Relaxed structures: MoTe2 on PdS2

In the stack, the two sheets are strained by up to about 3% to share a cell.

The stack (Mo22Pd16S32Te44), relaxed in r2SCAN+rVV10:
114
Lattice="12.2837 0 0 -2.9309 19.4511 0 0 0 22.3534" pbc="T T F"
S 5.836 0.759 7.004
S 9.007 0.982 7.004
S 0.856 3.199 6.96
S 4.037 3.416 7.002
S 8.17 5.62 6.998
S 11.347 5.853 6.984
S 3.187 8.061 6.999
S 6.357 8.276 6.976
S 10.514 10.491 7.006
S 1.402 10.719 7.025
S 5.526 12.918 7.031
S 8.699 13.137 6.982
S 0.575 15.354 7.014
S 3.741 15.573 7.045
S 7.871 17.786 6.997
S -1.228 18.002 7.003
Pd 10.975 3.652 7.645
Pd 2.334 4.855 7.648
Pd 5.995 6.08 7.649
Pd 9.65 7.287 7.641
Pd 8.332 10.939 7.648
Pd -2.929 19.446 7.649
Pd 3.663 1.217 7.655
Pd 7.317 2.427 7.66
Pd 1.021 8.515 7.674
Pd 4.673 9.716 7.67
Pd -0.298 12.157 7.678
Pd 3.359 13.374 7.709
Pd 7.015 14.581 7.669
Pd -1.607 15.802 7.652
Pd 2.048 17.021 7.696
Pd 5.705 18.238 7.68
S 1.478 1.673 8.246
S 7.95 8.728 8.246
S 10.593 1.454 8.28
S 5.626 3.879 8.28
S 8.798 4.104 8.298
S 0.631 6.306 8.285
S 3.806 6.521 8.273
S -1.163 8.964 8.303
S 2.974 11.161 8.328
S 6.158 11.382 8.305
S -2.012 13.594 8.281
S 1.173 13.84 8.333
S 5.329 16.033 8.323
S 8.505 16.257 8.274
S 0.34 18.468 8.308
S 3.525 18.708 8.326
Te 4.402 0.18 11.748
Te 7.491 1.935 11.732
Te 10.587 3.702 11.749
Te 7.502 5.487 11.742
Te 10.598 7.238 11.74
Te 1.405 9.006 11.741
Te 10.619 10.792 11.739
Te 4.504 14.302 11.748
Te 1.452 16.087 11.734
Te -1.621 17.855 11.744
Te 10.55 0.147 11.765
Te 1.342 1.935 11.794
Te 4.408 3.706 11.766
Te 1.388 5.463 11.77
Te 4.467 7.25 11.78
Te 7.53 9.023 11.782
Te 4.486 10.777 11.766
Te 1.424 12.541 11.753
Te 7.569 12.556 11.752
Te -1.627 14.331 11.766
Te 7.577 16.077 11.777
Te 4.54 17.846 11.758
Mo 6.452 0.171 13.541
Mo 9.537 1.937 13.541
Mo 6.475 3.71 13.537
Mo 9.555 5.474 13.537
Mo 0.362 7.243 13.543
Mo 9.594 9.019 13.544
Mo 0.381 10.779 13.541
Mo 0.421 14.323 13.546
Mo 3.493 16.083 13.544
Mo 0.434 17.855 13.539
Mo 0.306 0.163 13.569
Mo 3.394 1.938 13.569
Mo 0.333 3.713 13.571
Mo 3.422 5.481 13.572
Mo 6.506 7.246 13.57
Mo 3.443 9.018 13.561
Mo 6.529 10.797 13.566
Mo 3.466 12.547 13.554
Mo 9.613 12.555 13.551
Mo 6.547 14.312 13.561
Mo 9.636 16.095 13.558
Mo 6.573 17.851 13.568
Te 4.411 0.159 15.345
Te 7.488 1.937 15.332
Te 10.56 3.706 15.345
Te 7.518 5.464 15.345
Te 10.596 7.238 15.334
Te 1.389 9.011 15.343
Te 10.626 10.781 15.343
Te 1.418 12.543 15.343
Te -1.627 14.319 15.345
Te 4.498 14.314 15.35
Te 1.45 16.087 15.339
Te 4.521 17.85 15.348
Te 10.54 0.172 15.357
Te 1.344 1.935 15.365
Te 4.442 3.704 15.356
Te 1.37 5.483 15.36
Te 4.459 7.25 15.365
Te 7.552 9.018 15.354
Te 4.479 10.783 15.358
Te 7.573 12.554 15.359
Te 7.589 16.079 15.358
Te -1.601 17.849 15.355
